Relaxed crystal structures

Ti7Fe9Si2 (R-3m), relaxed in PBE:
{"group": "R-3m", "cell": {"a": 4.822, "c": 34.992}, "sites": [["Ti", "3a", 0, 0, 0], ["Ti", "6c", 0, 0, 0.3187], ["Ti", "6c", 0, 0, 0.2362], ["Ti", "6c", 0, 0, 0.459], ["Si", "6c", 0, 0, 0.1112], ["Fe", "18h", 0.1718, 0.8282, 0.0567], ["Fe", "9d", 0.5, 0, 0.5]]}
